Relaxed surfaces of HoRu2B2 (Fddd)

Miller indices refer to the conventional cell with roughly a = 6.7 Å, b = 8.8 Å, c = 9.7 Å. A slab's termination, or an adsorbate's site, needn't be the most stable one. Unless it was free, the lattice is the bulk crystal's, which may come from another functional.

A (111) slab (8 B, 4 Ho and 8 Ru atoms), relaxed in RPBE:
20
Lattice="5.5836 0 0 -1.9943 5.5593 0 0 0 23.5484" pbc="T T F"
Ho 4.339 1.028 7.958
B 2.879 3.313 8.127
Ru 1.505 1.82 8.235
Ru -1.216 4.12 9.24
B 2.159 0.216 9.278
Ru 1.569 4.264 9.455
B 0.119 2.641 9.683
Ru 0.632 0.893 10.669
B 3.004 4.723 10.866
Ho 3.402 1.956 11.252
Ho 0.587 4.013 12.296
B 0.985 1.245 12.682
Ru 3.357 5.075 12.88
B 3.869 3.327 13.865
Ru 2.42 1.704 14.093
B 3.824 0.193 14.27
Ru -0.379 1.848 14.308
Ru 2.483 4.148 15.313
B 1.11 2.655 15.421
Ho -0.35 4.94 15.591

A (111) slab with H added as an adsorbate (16 B, 1 H, 8 Ho and 16 Ru atoms), relaxed in RPBE with the first 20 atoms held:
41
Lattice="3.5893 5.5593 0 -7.5779 5.5593 0 0 0 23.5484" pbc="T T F"
Ho -1.245 1.028 6.708
Ho -3.239 6.587 6.708
B -2.705 3.313 6.877
B -4.699 8.872 6.877
Ru -6.072 7.379 6.985
Ru -0.489 7.379 6.985
Ru -1.216 4.12 7.99
B -5.419 5.776 8.028
B 0.165 5.776 8.028
Ru -3.21 9.679 7.99
Ru -4.015 4.264 8.205
Ru 1.569 4.264 8.205
B 0.119 2.641 8.433
B -1.875 8.2 8.433
Ru -6.946 6.452 9.419
Ru -1.363 6.452 9.419
B -2.58 4.723 9.616
B 3.004 4.723 9.616
Ho -2.182 1.956 10.002
Ho -4.176 7.515 10.002
Ho 0.579 4.023 11.023
Ho -4.997 4.015 11.067
B -6.597 6.811 11.424
B -1.001 6.791 11.434
Ru -2.23 5.073 11.634
Ru -4.216 10.615 11.633
B -1.698 3.336 12.614
B -3.705 8.852 12.593
Ru -5.152 7.222 12.838
Ru 0.446 7.255 12.835
Ru -0.359 1.864 13.037
B -3.749 5.728 13.068
B 1.886 5.759 13.06
Ru -2.361 7.392 13.063
Ru -3.071 4.13 14.077
Ru 2.497 4.103 14.084
B 1.149 2.618 14.194
B -0.863 8.205 14.16
Ho -5.963 4.881 14.403
Ho -0.265 4.935 14.365
H -4.521 10.098 15.636

A (111) slab with H added as an adsorbate (16 B, 1 H, 8 Ho and 16 Ru atoms), relaxed in RPBE with the first 20 atoms held:
41
Lattice="3.5893 5.5593 0 -7.5779 5.5593 0 0 0 23.5484" pbc="T T F"
Ho -1.245 1.028 6.708
Ho -3.239 6.587 6.708
B -2.705 3.313 6.877
B -4.699 8.872 6.877
Ru -6.072 7.379 6.985
Ru -0.489 7.379 6.985
Ru -1.216 4.12 7.99
B -5.419 5.776 8.028
B 0.165 5.776 8.028
Ru -3.21 9.679 7.99
Ru -4.015 4.264 8.205
Ru 1.569 4.264 8.205
B 0.119 2.641 8.433
B -1.875 8.2 8.433
Ru -6.946 6.452 9.419
Ru -1.363 6.452 9.419
B -2.58 4.723 9.616
B 3.004 4.723 9.616
Ho -2.182 1.956 10.002
Ho -4.176 7.515 10.002
Ho -4.994 4.026 11.053
Ho 0.58 4.026 11.052
B -6.591 6.804 11.428
B -1.012 6.804 11.435
Ru -2.238 5.081 11.638
Ru -4.224 10.614 11.637
B -3.69 8.874 12.611
B -1.689 3.369 12.651
Ru -5.14 7.271 12.829
Ru 0.444 7.303 12.819
Ru -0.364 1.868 13.022
B 1.848 5.778 13.023
B -3.759 5.755 13.057
Ru -2.358 7.404 13.064
B 1.117 2.652 14.136
Ru -3.092 4.168 14.088
Ru 2.432 4.168 14.108
B -0.873 8.24 14.155
Ho -5.986 4.927 14.344
Ho -0.261 5.02 14.401
H 1.846 4.746 15.616

A (111) slab with H added as an adsorbate (16 B, 1 H, 8 Ho and 16 Ru atoms), relaxed in RPBE with the first 20 atoms held:
41
Lattice="3.5893 5.5593 0 -7.5779 5.5593 0 0 0 23.5484" pbc="T T F"
Ho -1.245 1.028 6.708
Ho -3.239 6.587 6.708
B -2.705 3.313 6.877
B -4.699 8.872 6.877
Ru -6.072 7.379 6.985
Ru -0.489 7.379 6.985
Ru -1.216 4.12 7.99
B -5.419 5.776 8.028
B 0.165 5.776 8.028
Ru -3.21 9.679 7.99
Ru -4.015 4.264 8.205
Ru 1.569 4.264 8.205
B 0.119 2.641 8.433
B -1.875 8.2 8.433
Ru -6.946 6.452 9.419
Ru -1.363 6.452 9.419
B -2.58 4.723 9.616
B 3.004 4.723 9.616
Ho -2.182 1.956 10.002
Ho -4.176 7.515 10.002
Ho -4.995 4 11.047
Ho 0.595 4.02 11.043
B -6.624 6.831 11.433
B -1.008 6.787 11.431
Ru -2.232 5.066 11.633
Ru -4.209 10.631 11.637
B -1.708 3.336 12.641
B -3.721 8.851 12.577
Ru -5.179 7.227 12.849
Ru 0.431 7.256 12.836
B -3.777 5.725 13.028
B 1.855 5.744 13.042
Ru -0.385 1.855 13.079
Ru -2.385 7.384 13.054
Ru -3.113 4.133 14.064
Ru 2.495 4.092 14.055
B 1.11 2.601 14.238
B -0.899 8.203 14.158
Ho -5.989 4.888 14.344
Ho -0.35 5 14.321
H 1.415 3.341 15.366

A (111) slab with N added as an adsorbate (16 B, 8 Ho, 1 N and 16 Ru atoms), relaxed in RPBE with the first 20 atoms held:
41
Lattice="3.5893 5.5593 0 -7.5779 5.5593 0 0 0 23.5484" pbc="T T F"
Ho -1.245 1.028 6.708
Ho -3.239 6.587 6.708
B -2.705 3.313 6.877
B -4.699 8.872 6.877
Ru -6.072 7.379 6.985
Ru -0.489 7.379 6.985
Ru -1.216 4.12 7.99
B -5.419 5.776 8.028
B 0.165 5.776 8.028
Ru -3.21 9.679 7.99
Ru -4.015 4.264 8.205
Ru 1.569 4.264 8.205
B 0.119 2.641 8.433
B -1.875 8.2 8.433
Ru -6.946 6.452 9.419
Ru -1.363 6.452 9.419
B -2.58 4.723 9.616
B 3.004 4.723 9.616
Ho -2.182 1.956 10.002
Ho -4.176 7.515 10.002
Ho -4.997 4.02 11.052
Ho 0.561 4.017 11.063
B -1.008 6.796 11.432
B -6.588 6.799 11.457
Ru -2.233 5.072 11.622
Ru -4.221 10.606 11.615
B -1.728 3.322 12.635
B -3.681 8.916 12.673
Ru 0.42 7.244 12.846
Ru -5.175 7.342 12.882
Ru -0.399 1.816 13.023
B 1.826 5.737 13.016
B -3.793 5.789 12.971
Ru -2.368 7.399 13.045
Ru -3.149 4.171 14.026
Ru 2.516 4.207 14.095
B -0.902 8.223 14.157
B 0.951 2.534 14.42
Ho -0.399 4.909 14.449
Ho -5.955 4.983 14.352
N 1.125 3.506 15.4
